SrMgZnSb2O8 (P3)

This crystal was modelled from SrMg2P2O8 (P-3; itself a constructed crystal) by replacing P by Sb, then replacing 50% of the Mg by Zn in an ordered pattern.

Method
We optimised the atoms and lattice with plane-wave HSE06 in VASP, keeping the symmetry. For comparison we relaxed it with r2SCAN (VASP) and the machine-learned potential MACE-MPA-0.

Computing times, on virtual CPUs of a shared AMD EPYC server
Method | k-points | One run
HSE06 (VASP) | 3×3×2 | 6 min on 12 CPUs
r2SCAN (VASP) | 5×5×3 | 4 min on 2 CPUs
MS2 (VASP) | 5×5×3 | 4.3 min on 8 CPUs
sX-LDA (VASP) | 3×3×2 | 5.3 min on 12 CPUs
MACE-MPA-0 | n/a | under 1 s on 1 CPU
One run is the wall time to compute the 13-atom cell from scratch, at fixed geometry with those k-points, plus any analysis of its bands, orbitals and charges, which differs between methods. Semilocal runs correct the energies, forces and stresses of HSE06 (VASP) for a coarse k-mesh, and a single run's time leaves them out.

Spin-orbit coupling is left out of the properties listed below, though the crystal holds Sb. The HSE06 k-mesh is coarse, which can put its gap about 0.05 eV off.

Structure
data_SrMgZnSb2O8
_symmetry_space_group_name_H-M 'P3'
_symmetry_Int_Tables_number 143
_cell_length_a 5.674
_cell_length_b 5.674
_cell_length_c 8.091
_cell_angle_alpha 90
_cell_angle_beta 90
_cell_angle_gamma 120
loop_
_atom_site_label
_atom_site_fract_x
_atom_site_fract_y
_atom_site_fract_z
O1 0.3333 0.6667 0.5015
O2 0.6667 0.3333 0.4999
O3 0.0105 0.3747 0.8151
O4 0.6398 0.0128 0.1844
Zn1 0.3333 0.6667 0.2661
Mg1 0.6667 0.3333 0.7329
Sb1 0.3333 0.6667 0.7281
Sb2 0.6667 0.3333 0.2738
Sr1 0 0 0.9994

Properties
Band gap (eV): HSE06 gives 3.83, r2SCAN gives 2.59
Formation energy (eV/atom): HSE06 gives −1.839, r2SCAN gives −1.972, MACE-MPA-0 gives −1.928
Volume per atom (Å³): HSE06 gives 17.35, r2SCAN gives 17.20, MACE-MPA-0 gives 17.91
Bulk modulus (GPa): MACE-MPA-0 gives 64

In HSE06 the gap is indirect; the valence edge is mainly O p; the conduction edge is mainly O p, Sb s and O s. In GPAW, PBEsol gives a band gap of 2.06 eV (while in VASP it gives 1.90 eV). TASK in the program GPAW has no result, as it didn't converge within the allowed steps.

Stability
At 0 K, MACE-MPA-0 finds it unstable, with imaginary vibration in a supercell of 52 atoms (down to 38i cm⁻¹).